Relaxed structures from a DFT study of Si on Al's site at the antiphase boundary on (110) in RhAl (Pm-3m)

They can include metastable forms and reference structures, such as a clean host or a free molecule. Learned potentials proposed many of the starting structures, and made any amorphous part.

A guest at one site (Al65Rh66Si), relaxed in r2SCAN:
132
Lattice="0 8.4251 0 -8.9361 0 0 -1.4894 0.828 23.3657" pbc="T T T"
Rh -8.934 1.663 0.92
Rh -5.955 1.664 0.919
Rh -2.976 1.664 0.919
Al -7.444 3.769 0.923
Al -4.465 3.769 0.923
Al -1.487 3.769 0.923
Rh -8.933 5.876 0.92
Rh -5.955 5.876 0.919
Rh -2.976 5.876 0.919
Al -7.444 7.982 0.923
Al -4.465 7.982 0.923
Al -1.487 7.982 0.923
Al -7.445 1.66 3.035
Al -4.466 1.66 3.035
Al -1.487 1.66 3.035
Rh -8.934 3.767 3.022
Rh -5.955 3.767 3.02
Rh -2.976 3.767 3.02
Al -7.445 5.872 3.035
Al -4.466 5.872 3.034
Al -1.487 5.872 3.035
Rh -8.934 7.978 3.022
Rh -5.956 7.98 3.019
Rh -2.976 7.98 3.019
Rh -8.935 1.656 5.12
Rh -5.957 1.657 5.118
Rh -2.976 1.657 5.118
Al -7.445 3.76 5.148
Al -4.466 3.762 5.146
Al -1.487 3.76 5.148
Rh -8.935 5.866 5.124
Rh -5.956 5.869 5.117
Rh -2.977 5.869 5.118
Al -7.445 7.974 5.145
Al -4.466 7.974 5.142
Al -1.487 7.974 5.145
Rh -8.935 3.738 7.216
Rh -5.957 3.751 7.204
Rh -2.977 3.75 7.204
Rh -8.935 7.964 7.209
Rh -5.955 7.962 7.2
Rh -2.978 7.962 7.199
Al -7.447 1.641 7.282
Al -4.466 1.644 7.268
Al -1.484 1.641 7.282
Al -7.444 5.853 7.275
Al -4.466 5.854 7.277
Al -1.487 5.853 7.275
Rh -5.948 1.573 9.302
Rh -2.98 1.573 9.301
Rh -8.932 5.785 9.31
Rh -5.958 5.787 9.311
Rh -2.97 5.787 9.311
Rh -8.932 1.552 9.356
Al -7.443 3.691 9.392
Al -4.466 3.701 9.388
Al -1.49 3.691 9.393
Al -7.438 7.908 9.378
Al -4.466 7.904 9.381
Al -1.495 7.908 9.378
Si -8.931 0.469 11.592
Al -5.929 0.468 11.599
Al -2.998 0.468 11.599
Al -8.932 4.679 11.604
Al -5.966 4.677 11.607
Al -2.961 4.677 11.607
Rh -7.477 2.546 11.7
Rh -1.455 2.546 11.7
Rh -4.466 2.594 11.69
Rh -4.466 6.795 11.69
Rh -7.483 6.856 11.695
Rh -1.449 6.856 11.694
Al -8.932 2.53 13.746
Al -5.954 2.516 13.718
Al -2.975 2.516 13.718
Al -8.933 6.715 13.75
Al -5.954 6.732 13.717
Al -2.974 6.732 13.717
Rh -7.44 4.625 13.781
Rh -4.463 4.623 13.79
Rh -1.487 4.625 13.781
Rh -7.462 8.836 13.768
Rh -4.463 8.834 13.791
Rh -1.464 8.836 13.768
Al -5.951 4.611 15.848
Al -2.977 4.611 15.848
Al -8.932 8.825 15.849
Al -5.956 8.824 15.844
Al -2.971 8.824 15.844
Rh -7.441 2.503 15.873
Rh -4.464 2.501 15.875
Rh -1.486 2.503 15.873
Al -8.932 4.611 15.851
Rh -7.44 6.717 15.873
Rh -4.463 6.717 15.875
Rh -1.487 6.718 15.873
Al -8.933 2.5 17.96
Al -5.952 2.499 17.96
Al -2.976 2.499 17.96
Rh -7.443 4.605 17.971
Rh -4.465 4.605 17.973
Rh -1.486 4.606 17.971
Al -8.933 6.713 17.96
Al -5.952 6.713 17.961
Al -2.977 6.713 17.961
Rh -7.443 8.818 17.972
Rh -4.464 8.818 17.972
Rh -1.486 8.818 17.972
Rh -7.444 2.496 20.074
Rh -4.465 2.496 20.075
Rh -1.486 2.496 20.074
Al -8.933 4.603 20.071
Al -5.954 4.603 20.071
Al -2.976 4.603 20.071
Rh -7.444 6.708 20.074
Rh -4.465 6.708 20.075
Rh -1.486 6.708 20.074
Al -8.933 8.815 20.07
Al -5.954 8.815 20.07
Al -2.976 8.815 20.071
Al -8.933 2.494 22.18
Al -5.955 2.494 22.18
Al -2.976 2.494 22.18
Rh -7.444 4.6 22.18
Rh -4.465 4.6 22.18
Rh -1.486 4.6 22.18
Al -8.933 6.706 22.18
Al -5.954 6.706 22.18
Al -2.976 6.706 22.18
Rh -7.444 8.813 22.179
Rh -4.465 8.812 22.18
Rh -1.486 8.813 22.18

A guest at one site (Al65Rh66Si), relaxed in r2SCAN:
132
Lattice="0 8.4251 0 -8.9361 0 0 -1.4894 0.828 23.3657" pbc="T T T"
Rh -8.933 1.666 0.918
Rh -5.955 1.666 0.918
Rh -2.976 1.666 0.918
Al -7.444 3.772 0.922
Al -4.465 3.772 0.922
Al -1.487 3.772 0.922
Rh -8.933 5.878 0.918
Rh -5.955 5.878 0.918
Rh -2.976 5.878 0.918
Al -7.444 7.984 0.922
Al -4.465 7.984 0.922
Al -1.487 7.984 0.922
Al -7.444 1.664 3.034
Al -4.466 1.664 3.034
Al -1.487 1.664 3.034
Rh -8.934 3.771 3.018
Rh -5.955 3.771 3.019
Rh -2.976 3.771 3.019
Al -7.444 5.876 3.033
Al -4.466 5.876 3.033
Al -1.487 5.876 3.033
Rh -8.934 7.983 3.018
Rh -5.955 7.983 3.018
Rh -2.976 7.983 3.018
Rh -8.934 1.661 5.117
Rh -5.955 1.661 5.117
Rh -2.977 1.661 5.117
Al -7.445 3.766 5.144
Al -4.466 3.766 5.145
Al -1.487 3.766 5.144
Rh -8.935 5.873 5.116
Rh -5.956 5.874 5.116
Rh -2.978 5.874 5.116
Al -7.444 7.979 5.144
Al -4.466 7.979 5.144
Al -1.488 7.979 5.144
Rh -8.934 3.754 7.203
Rh -5.956 3.755 7.202
Rh -2.977 3.755 7.202
Rh -8.935 7.967 7.201
Rh -5.955 7.968 7.203
Rh -2.978 7.968 7.203
Al -7.444 1.648 7.274
Al -4.465 1.648 7.278
Al -1.487 1.648 7.274
Al -7.442 5.859 7.271
Al -4.465 5.86 7.275
Al -1.488 5.859 7.271
Rh -8.932 1.574 9.308
Rh -5.956 1.58 9.312
Rh -2.971 1.58 9.312
Rh -8.932 5.791 9.301
Rh -5.956 5.786 9.308
Rh -2.972 5.786 9.309
Al -7.447 3.693 9.394
Al -4.466 3.7 9.386
Al -1.486 3.693 9.394
Al -7.44 7.908 9.382
Al -4.466 7.91 9.389
Al -1.493 7.908 9.382
Al -8.932 0.438 11.582
Al -5.954 0.462 11.607
Al -2.974 0.462 11.607
Al -8.932 4.693 11.588
Al -5.955 4.67 11.61
Al -2.972 4.67 11.609
Rh -7.476 2.578 11.742
Rh -4.467 2.585 11.691
Rh -1.457 2.578 11.742
Rh -7.443 6.797 11.702
Rh -4.466 6.796 11.695
Rh -1.489 6.797 11.702
Si -8.933 2.512 13.699
Al -5.928 2.512 13.727
Al -3.002 2.512 13.727
Al -8.933 6.724 13.723
Al -5.96 6.726 13.723
Al -2.969 6.725 13.723
Rh -7.467 4.583 13.801
Rh -4.463 4.621 13.796
Rh -1.46 4.583 13.801
Rh -4.463 8.826 13.796
Rh -7.47 8.867 13.796
Rh -1.457 8.868 13.796
Rh -7.468 2.499 15.845
Rh -1.459 2.499 15.845
Al -5.954 4.605 15.85
Al -2.974 4.605 15.85
Al -5.954 8.821 15.849
Al -2.974 8.821 15.849
Rh -4.464 2.498 15.88
Al -8.932 4.624 15.869
Rh -7.44 6.713 15.869
Rh -4.464 6.711 15.875
Rh -1.488 6.712 15.868
Al -8.932 8.802 15.87
Al -8.932 2.497 17.96
Al -5.958 2.497 17.956
Al -2.971 2.497 17.956
Rh -7.442 4.6 17.969
Rh -4.465 4.6 17.972
Rh -1.487 4.6 17.969
Al -8.933 6.71 17.962
Al -5.951 6.709 17.96
Al -2.978 6.709 17.96
Rh -7.442 8.817 17.969
Rh -4.465 8.816 17.972
Rh -1.487 8.817 17.969
Rh -7.443 2.495 20.072
Rh -4.465 2.495 20.073
Rh -1.486 2.495 20.072
Al -8.933 4.601 20.071
Al -5.953 4.601 20.071
Al -2.976 4.601 20.071
Rh -7.443 6.707 20.071
Rh -4.465 6.707 20.073
Rh -1.486 6.707 20.071
Al -8.933 8.815 20.071
Al -5.953 8.815 20.071
Al -2.977 8.815 20.071
Al -8.933 2.494 22.179
Al -5.954 2.494 22.179
Al -2.976 2.494 22.179
Rh -7.444 4.601 22.178
Rh -4.465 4.601 22.179
Rh -1.486 4.601 22.178
Al -8.933 6.707 22.178
Al -5.955 6.707 22.179
Al -2.976 6.707 22.179
Rh -7.444 8.813 22.178
Rh -4.465 8.813 22.179
Rh -1.486 8.813 22.178

A guest at one site (Al65Rh66Si), relaxed in r2SCAN:
132
Lattice="0 8.4251 0 -8.9361 0 0 -1.4894 0.828 23.3657" pbc="T T T"
Rh -8.933 1.666 0.916
Rh -5.955 1.666 0.916
Rh -2.976 1.666 0.917
Al -7.444 3.772 0.921
Al -4.465 3.772 0.921
Al -1.487 3.772 0.921
Rh -8.933 5.878 0.916
Rh -5.955 5.878 0.916
Rh -2.976 5.878 0.917
Al -7.444 7.984 0.921
Al -4.465 7.984 0.921
Al -1.487 7.984 0.921
Al -7.444 1.664 3.032
Al -4.466 1.664 3.032
Al -1.487 1.664 3.032
Rh -8.933 3.771 3.017
Rh -5.955 3.771 3.017
Rh -2.976 3.771 3.017
Al -7.444 5.877 3.032
Al -4.465 5.877 3.032
Al -1.487 5.877 3.032
Rh -8.933 7.984 3.017
Rh -5.955 7.984 3.017
Rh -2.976 7.984 3.017
Rh -8.934 1.662 5.115
Rh -5.956 1.662 5.114
Rh -2.977 1.662 5.114
Al -7.445 3.767 5.143
Al -4.466 3.767 5.143
Al -1.487 3.767 5.143
Rh -8.934 5.875 5.115
Rh -5.956 5.875 5.114
Rh -2.977 5.875 5.115
Al -7.445 7.979 5.143
Al -4.466 7.979 5.143
Al -1.487 7.979 5.143
Rh -8.934 3.756 7.201
Rh -5.956 3.756 7.2
Rh -2.977 3.756 7.2
Rh -8.934 7.968 7.201
Rh -5.955 7.968 7.2
Rh -2.977 7.968 7.2
Al -7.444 1.649 7.272
Al -4.465 1.649 7.272
Al -1.486 1.649 7.272
Al -7.444 5.861 7.273
Al -4.465 5.861 7.273
Al -1.487 5.861 7.273
Rh -8.932 1.577 9.306
Rh -5.953 1.576 9.304
Rh -2.974 1.576 9.305
Rh -8.931 5.789 9.307
Rh -5.954 5.789 9.307
Rh -2.973 5.789 9.307
Al -7.443 3.697 9.386
Al -4.466 3.698 9.388
Al -1.489 3.698 9.387
Al -7.444 7.911 9.387
Al -4.466 7.911 9.386
Al -1.488 7.911 9.387
Al -8.932 0.462 11.609
Al -5.953 0.462 11.608
Al -2.974 0.462 11.608
Al -8.932 4.674 11.605
Al -5.951 4.675 11.608
Al -2.977 4.675 11.608
Rh -7.442 2.581 11.696
Rh -4.466 2.583 11.696
Rh -1.491 2.581 11.696
Rh -7.442 6.803 11.7
Rh -4.466 6.799 11.695
Rh -1.49 6.803 11.7
Al -8.933 2.533 13.705
Al -5.955 2.51 13.725
Al -2.975 2.51 13.725
Al -8.933 6.702 13.708
Al -5.954 6.725 13.725
Al -2.976 6.725 13.725
Rh -7.439 4.617 13.807
Rh -4.464 4.616 13.801
Rh -1.488 4.617 13.807
Rh -7.473 8.827 13.843
Rh -4.464 8.83 13.795
Rh -1.455 8.827 13.843
Si -8.932 8.818 15.842
Rh -7.468 2.463 15.882
Rh -4.464 2.5 15.881
Rh -1.459 2.463 15.882
Al -8.932 4.605 15.852
Al -5.959 4.605 15.853
Al -2.969 4.605 15.853
Rh -7.468 6.744 15.882
Rh -4.464 6.707 15.881
Rh -1.459 6.744 15.882
Al -5.929 8.818 15.854
Al -3 8.818 15.854
Rh -7.47 8.813 17.937
Rh -1.46 8.813 17.937
Al -8.933 2.513 17.979
Al -5.954 2.494 17.96
Al -2.975 2.494 17.96
Rh -7.441 4.601 17.967
Rh -4.465 4.601 17.972
Rh -1.488 4.601 17.967
Al -8.933 6.69 17.98
Al -5.954 6.709 17.961
Al -2.975 6.709 17.961
Rh -4.465 8.813 17.978
Rh -7.443 2.491 20.069
Rh -4.465 2.492 20.073
Rh -1.487 2.49 20.069
Al -8.933 4.6 20.073
Al -5.952 4.6 20.071
Al -2.978 4.6 20.071
Rh -7.443 6.71 20.07
Rh -4.465 6.708 20.073
Rh -1.487 6.71 20.069
Al -8.933 8.813 20.07
Al -5.958 8.813 20.067
Al -2.972 8.813 20.067
Al -8.933 2.493 22.179
Al -5.954 2.493 22.179
Al -2.977 2.493 22.179
Rh -7.444 4.6 22.175
Rh -4.465 4.6 22.178
Rh -1.487 4.6 22.175
Al -8.933 6.707 22.179
Al -5.954 6.707 22.18
Al -2.977 6.707 22.18
Rh -7.444 8.813 22.176
Rh -4.465 8.813 22.177
Rh -1.487 8.813 22.176

A guest at one site (Al65Rh66Si), relaxed in r2SCAN:
132
Lattice="0 8.4251 0 -8.9361 0 0 -1.4894 0.828 23.3657" pbc="T T T"
Rh -8.934 1.662 0.911
Rh -5.953 1.662 0.911
Rh -2.976 1.664 0.914
Al -7.444 3.772 0.923
Al -4.463 3.772 0.92
Al -1.489 3.772 0.92
Rh -8.934 5.882 0.911
Rh -5.953 5.882 0.911
Rh -2.976 5.88 0.914
Al -7.444 7.984 0.919
Al -4.468 7.984 0.917
Al -1.483 7.984 0.917
Al -7.444 1.663 3.031
Al -4.465 1.663 3.031
Al -1.488 1.663 3.032
Rh -8.934 3.771 3.012
Rh -5.955 3.771 3.012
Rh -2.976 3.771 3.014
Al -7.444 5.877 3.031
Al -4.465 5.877 3.032
Al -1.488 5.877 3.032
Rh -8.934 7.984 3.013
Rh -5.955 7.984 3.013
Rh -2.976 7.984 3.014
Rh -8.934 1.662 5.112
Rh -5.955 1.662 5.112
Rh -2.977 1.662 5.112
Al -7.445 3.766 5.141
Al -4.466 3.766 5.142
Al -1.487 3.766 5.142
Rh -8.934 5.874 5.112
Rh -5.956 5.874 5.112
Rh -2.977 5.874 5.112
Al -7.445 7.979 5.141
Al -4.465 7.979 5.141
Al -1.487 7.979 5.141
Rh -8.934 3.756 7.198
Rh -5.956 3.756 7.198
Rh -2.977 3.756 7.198
Rh -8.934 7.968 7.198
Rh -5.955 7.968 7.198
Rh -2.977 7.968 7.198
Al -7.444 1.648 7.271
Al -4.465 1.648 7.271
Al -1.486 1.648 7.271
Al -7.444 5.861 7.27
Al -4.465 5.861 7.271
Al -1.486 5.861 7.271
Rh -8.932 1.575 9.304
Rh -5.953 1.575 9.304
Rh -2.974 1.576 9.304
Rh -8.932 5.788 9.304
Rh -5.953 5.788 9.303
Rh -2.974 5.788 9.304
Al -7.445 3.698 9.387
Al -4.466 3.698 9.386
Al -1.487 3.698 9.387
Al -7.445 7.91 9.387
Al -4.466 7.91 9.386
Al -1.487 7.91 9.387
Al -8.932 0.462 11.609
Al -5.953 0.462 11.609
Al -2.975 0.462 11.609
Al -8.932 4.674 11.609
Al -5.953 4.675 11.608
Al -2.975 4.674 11.608
Rh -7.445 2.585 11.694
Rh -4.467 2.584 11.692
Rh -1.488 2.585 11.694
Rh -7.445 6.797 11.693
Rh -4.466 6.797 11.692
Rh -1.487 6.797 11.693
Al -8.933 2.511 13.725
Al -5.953 2.511 13.724
Al -2.977 2.511 13.724
Al -8.933 6.725 13.725
Al -5.953 6.725 13.724
Al -2.977 6.724 13.724
Rh -7.442 4.617 13.801
Rh -4.464 4.617 13.799
Rh -1.485 4.617 13.801
Rh -7.443 8.829 13.8
Rh -4.464 8.829 13.799
Rh -1.485 8.829 13.8
Rh -7.441 2.494 15.888
Rh -4.464 2.496 15.885
Rh -1.487 2.494 15.888
Al -8.932 4.606 15.851
Al -5.951 4.606 15.854
Al -2.977 4.606 15.854
Rh -7.441 6.714 15.888
Rh -4.464 6.712 15.885
Rh -1.487 6.714 15.888
Al -8.933 8.818 15.854
Al -5.956 8.818 15.856
Al -2.973 8.818 15.856
Al -8.933 2.514 17.947
Al -8.933 6.69 17.947
Al -5.954 2.495 17.965
Al -2.975 2.495 17.965
Rh -7.441 4.601 17.988
Rh -4.465 4.601 17.983
Rh -1.488 4.601 17.988
Al -5.954 6.71 17.965
Al -2.975 6.71 17.965
Rh -7.471 8.814 18.019
Rh -4.465 8.814 17.976
Rh -1.459 8.813 18.019
Rh -7.47 2.457 20.076
Rh -4.465 2.497 20.076
Rh -1.46 2.457 20.076
Al -8.933 4.601 20.073
Al -5.96 4.601 20.073
Al -2.97 4.601 20.073
Rh -7.469 6.743 20.076
Rh -4.465 6.704 20.077
Rh -1.461 6.743 20.076
Si -8.933 8.813 20.071
Al -5.93 8.813 20.073
Al -3 8.813 20.073
Rh -7.471 8.813 22.139
Rh -1.46 8.813 22.139
Al -8.933 2.512 22.196
Al -5.955 2.493 22.178
Al -2.976 2.493 22.178
Rh -7.442 4.6 22.169
Rh -4.465 4.6 22.175
Rh -1.489 4.6 22.169
Al -8.933 6.689 22.196
Al -5.955 6.708 22.178
Al -2.976 6.708 22.178
Rh -4.465 8.813 22.182

A guest at one site (Al65Rh66Si), relaxed in r2SCAN:
132
Lattice="0 8.4251 0 -8.9361 0 0 -1.4894 0.828 23.3657" pbc="T T T"
Rh -8.906 1.666 0.877
Rh -5.981 1.666 0.877
Rh -2.976 1.666 0.919
Al -7.444 3.789 0.938
Al -4.465 3.77 0.92
Al -1.486 3.77 0.92
Rh -8.936 5.878 0.907
Rh -5.952 5.878 0.907
Rh -2.976 5.878 0.912
Al -7.444 7.966 0.938
Al -4.465 7.985 0.92
Al -1.486 7.985 0.92
Al -7.444 1.664 3.029
Al -4.468 1.664 3.028
Al -1.484 1.664 3.028
Rh -8.935 3.767 3.01
Rh -5.954 3.767 3.01
Rh -2.976 3.769 3.013
Al -7.444 5.876 3.033
Al -4.463 5.876 3.03
Al -1.489 5.876 3.03
Rh -8.935 7.987 3.01
Rh -5.953 7.987 3.01
Rh -2.976 7.985 3.013
Rh -8.934 1.662 5.109
Rh -5.955 1.662 5.109
Rh -2.977 1.662 5.11
Al -7.444 3.765 5.141
Al -4.465 3.766 5.142
Al -1.488 3.766 5.142
Rh -8.934 5.874 5.108
Rh -5.955 5.874 5.108
Rh -2.977 5.874 5.111
Al -7.444 7.979 5.141
Al -4.465 7.979 5.142
Al -1.488 7.979 5.142
Rh -8.934 3.756 7.197
Rh -5.955 3.755 7.197
Rh -2.977 3.755 7.197
Rh -8.934 7.968 7.197
Rh -5.955 7.968 7.197
Rh -2.977 7.968 7.197
Al -7.444 1.648 7.269
Al -4.465 1.648 7.27
Al -1.487 1.648 7.269
Al -7.444 5.861 7.269
Al -4.465 5.861 7.27
Al -1.487 5.861 7.27
Rh -8.932 1.575 9.302
Rh -5.953 1.575 9.302
Rh -2.974 1.575 9.303
Rh -8.932 5.788 9.302
Rh -5.953 5.788 9.302
Rh -2.975 5.788 9.303
Al -7.445 3.698 9.386
Al -4.466 3.698 9.386
Al -1.487 3.698 9.386
Al -7.445 7.91 9.386
Al -4.466 7.91 9.386
Al -1.487 7.91 9.386
Al -8.932 0.462 11.608
Al -5.953 0.462 11.608
Al -2.975 0.462 11.608
Al -8.932 4.675 11.608
Al -5.953 4.675 11.608
Al -2.975 4.675 11.608
Rh -7.445 2.585 11.692
Rh -4.467 2.584 11.692
Rh -1.488 2.585 11.692
Rh -7.445 6.797 11.692
Rh -4.466 6.797 11.692
Rh -1.487 6.797 11.692
Al -8.933 2.512 13.725
Al -5.954 2.512 13.725
Al -2.976 2.512 13.725
Al -8.933 6.724 13.725
Al -5.954 6.724 13.724
Al -2.976 6.724 13.724
Rh -7.443 4.617 13.798
Rh -4.464 4.617 13.797
Rh -1.485 4.617 13.798
Rh -7.443 8.829 13.798
Rh -4.464 8.829 13.797
Rh -1.485 8.83 13.798
Rh -7.443 2.498 15.885
Rh -4.464 2.498 15.884
Rh -1.486 2.498 15.885
Al -8.933 4.606 15.853
Al -5.953 4.606 15.853
Al -2.976 4.606 15.853
Rh -7.443 6.711 15.886
Rh -4.464 6.711 15.884
Rh -1.486 6.711 15.886
Al -8.933 8.819 15.853
Al -5.953 8.819 15.853
Al -2.976 8.819 15.853
Al -8.933 2.496 17.965
Al -5.957 2.496 17.967
Al -2.972 2.496 17.967
Rh -7.442 4.598 17.985
Rh -4.465 4.6 17.982
Rh -1.487 4.598 17.985
Al -8.933 6.709 17.962
Al -5.952 6.709 17.965
Al -2.978 6.709 17.965
Rh -7.442 8.818 17.985
Rh -4.465 8.815 17.982
Rh -1.487 8.817 17.985
Rh -7.47 2.494 20.118
Rh -4.465 2.494 20.075
Rh -1.46 2.494 20.118
Al -8.933 4.619 20.057
Al -5.954 4.6 20.075
Al -2.976 4.6 20.075
Rh -7.441 6.707 20.088
Rh -4.465 6.707 20.082
Rh -1.488 6.707 20.087
Al -8.933 8.796 20.057
Al -5.954 8.815 20.075
Al -2.976 8.815 20.075
Si -8.933 2.494 22.18
Al -5.93 2.494 22.18
Al -3 2.494 22.18
Rh -7.47 4.563 22.18
Rh -4.465 4.603 22.18
Rh -1.46 4.563 22.18
Al -8.933 6.706 22.18
Al -5.96 6.707 22.18
Al -2.97 6.706 22.18
Rh -4.465 8.81 22.18
Rh -7.47 8.85 22.18
Rh -1.46 8.85 22.18
